Relaxed surfaces of CO3Sc4 (I4/mmm)

Miller indices refer to the conventional cell with roughly a = 4.5 Å, c = 9.0 Å. A slab's termination, or an adsorbate's site, needn't be the most stable one. Unless it was free, the lattice is the bulk crystal's, which may come from another functional.

A (001) slab with Sc12O10 beyond the crystal's formula (C2O16Sc20), relaxed in r2SCAN:
38
Lattice="6.3575 0 0 0 6.3575 0 0 0 24.0271" pbc="T T F"
Sc 0 3.179 7.405
O 1.571 1.631 7.496
O 4.787 1.631 7.496
O 1.571 4.727 7.496
O 4.787 4.727 7.496
Sc 0 0 7.625
Sc 3.179 0 7.578
Sc 3.179 3.179 7.632
C 3.179 0 9.74
O 0 0 9.757
Sc 1.612 1.551 9.766
Sc 4.745 1.551 9.766
O 3.179 3.179 9.766
Sc 1.612 4.806 9.766
Sc 4.745 4.806 9.766
Sc 0 0 11.901
Sc 3.179 0 11.983
O 1.585 1.589 12.014
O 4.773 1.589 12.014
Sc 3.179 3.179 12.044
O 1.585 4.768 12.014
O 4.773 4.768 12.014
Sc 0 3.179 12.126
O 3.179 0 14.261
Sc 1.612 1.627 14.261
Sc 4.745 1.627 14.261
O 0 3.179 14.27
C 3.179 3.179 14.287
Sc 1.612 4.73 14.261
Sc 4.745 4.73 14.261
Sc 3.179 0 16.395
Sc 0 3.179 16.402
Sc 3.179 3.179 16.449
O 1.571 1.548 16.531
O 4.787 1.548 16.531
O 1.571 4.809 16.531
O 4.787 4.809 16.531
Sc 0 0 16.622

A (001) slab with Sc12O8 beyond the crystal's formula (C2O14Sc20), relaxed in r2SCAN:
36
Lattice="6.3575 0 0 0 6.3575 0 0 0 24.0271" pbc="T T F"
O 1.572 1.609 7.475
O 4.785 1.609 7.475
Sc 0 3.179 7.47
Sc 3.179 3.179 7.533
O 1.572 4.748 7.475
O 4.785 4.748 7.475
Sc 0 0 7.61
Sc 3.179 0 7.588
O 0 0 9.746
C 3.179 0 9.733
Sc 1.584 1.545 9.769
Sc 4.773 1.545 9.769
Sc 1.584 4.812 9.769
Sc 4.773 4.812 9.769
Sc 0 0 11.943
Sc 3.179 0 11.949
O 1.576 1.589 12.014
O 4.782 1.589 12.014
O 1.576 4.768 12.014
O 4.782 4.768 12.014
Sc 0 3.179 12.084
Sc 3.179 3.179 12.078
Sc 1.584 1.634 14.258
Sc 4.773 1.634 14.258
O 0 3.179 14.281
C 3.179 3.179 14.294
Sc 1.584 4.724 14.258
Sc 4.773 4.724 14.258
Sc 0 3.179 16.417
Sc 3.179 3.179 16.439
Sc 3.179 0 16.494
Sc 0 0 16.557
O 1.572 1.57 16.552
O 4.785 1.57 16.552
O 1.572 4.788 16.552
O 4.785 4.788 16.552

A (001) slab with Sc2O2 beyond the crystal's formula (C2O8Sc10), relaxed in r2SCAN:
20
Lattice="4.4955 0 0 0 4.4955 0 0 0 24.0271" pbc="T T F"
O 2.248 0 7.491
O 0 2.248 7.491
Sc 0 0 7.606
Sc 2.248 2.248 7.594
C 2.248 2.248 9.749
O 0 0 9.772
Sc 2.248 0 9.754
Sc 0 2.248 9.754
O 2.248 0 12.014
O 0 2.248 12.014
Sc 2.248 2.248 11.964
Sc 0 0 12.063
C 0 0 14.278
Sc 2.248 0 14.273
Sc 0 2.248 14.273
O 2.248 2.248 14.255
Sc 0 0 16.433
Sc 2.248 2.248 16.421
O 2.248 0 16.536
O 0 2.248 16.536

A (001) slab with Sc4O2 beyond the crystal's formula (C4O14Sc20), relaxed in r2SCAN:
38
Lattice="6.3575 0 0 0 6.3575 0 0 0 24.0271" pbc="T T F"
O 1.595 1.595 7.44
O 4.763 1.595 7.44
O 1.595 4.763 7.44
O 4.763 4.763 7.44
Sc 3.179 3.179 7.472
Sc 0 0 7.57
Sc 3.179 0 7.586
Sc 0 3.179 7.587
C 3.179 0 9.73
Sc 1.557 1.563 9.742
Sc 4.801 1.563 9.742
C 0 3.179 9.721
Sc 1.557 4.795 9.742
Sc 4.801 4.795 9.742
O 0 0 9.754
Sc 3.179 0 11.909
O 1.585 1.589 12.014
O 4.773 1.589 12.014
Sc 0 3.179 11.958
O 1.585 4.768 12.014
O 4.773 4.768 12.014
Sc 0 0 12.069
Sc 3.179 3.179 12.118
C 0 0 14.306
Sc 1.557 1.616 14.285
Sc 4.801 1.616 14.285
O 0 3.179 14.273
C 3.179 3.179 14.297
Sc 1.557 4.741 14.285
Sc 4.801 4.741 14.285
Sc 0 0 16.44
Sc 3.179 3.179 16.441
Sc 0 3.179 16.457
Sc 3.179 0 16.555
O 1.595 1.584 16.587
O 4.763 1.584 16.587
O 1.595 4.773 16.587
O 4.763 4.773 16.587

A (001) slab with Sc2 beyond the crystal's formula (C3O9Sc14), relaxed in r2SCAN:
26
Lattice="4.4955 0 0 0 4.4955 0 0 0 28.5358" pbc="T T F"
Sc 0 0 7.29
O 2.248 0 7.285
O 0 2.248 7.285
Sc 2.248 2.248 7.5
C 2.248 2.248 9.646
Sc 2.248 0 9.673
Sc 0 2.248 9.673
Sc 2.248 2.248 11.87
O 2.248 0 12.045
O 0 2.248 12.045
Sc 0 0 12.074
C 0 0 14.268
Sc 2.248 0 14.268
Sc 0 2.248 14.268
O 2.248 2.248 14.268
Sc 0 0 16.462
O 2.248 0 16.491
O 0 2.248 16.491
Sc 2.248 2.248 16.666
Sc 2.248 0 18.863
Sc 0 2.248 18.863
C 2.248 2.248 18.89
Sc 2.248 2.248 21.036
Sc 0 0 21.246
O 2.248 0 21.25
O 0 2.248 21.25

A (001) slab with Sc4 beyond the crystal's formula (C4O12Sc20), relaxed in r2SCAN:
36
Lattice="6.3575 0 0 0 6.3575 0 0 0 24.0271" pbc="T T F"
O 1.605 1.597 7.445
O 4.782 1.571 7.421
Sc 3.251 3.099 7.448
O 4.761 4.752 7.443
Sc 6.32 0.024 7.523
Sc 6.357 3.148 7.57
Sc 3.2 6.351 7.57
Sc 4.808 1.548 9.747
Sc 1.569 1.567 9.72
C 0.001 3.172 9.724
Sc 4.791 4.78 9.722
C 3.181 6.352 9.741
O 6.347 0.008 9.764
Sc 1.541 4.806 9.773
Sc 3.181 0.006 11.916
O 1.585 1.59 12.001
O 4.772 1.589 12.026
Sc 6.356 3.172 11.955
O 1.578 4.772 12.018
O 4.78 4.765 12.009
Sc 0.001 0.007 12.072
Sc 3.177 3.172 12.111
C 6.356 0.007 14.303
Sc 1.55 1.631 14.28
Sc 4.789 1.612 14.307
O 0.01 3.171 14.263
C 3.177 3.185 14.286
Sc 4.816 4.73 14.254
Sc 1.567 4.757 14.305
Sc 0.001 0.03 16.457
Sc 0.038 3.155 16.504
Sc 3.158 3.186 16.457
Sc 3.107 0.08 16.58
O 1.575 1.608 16.606
O 4.753 1.582 16.583
O 1.596 4.784 16.584
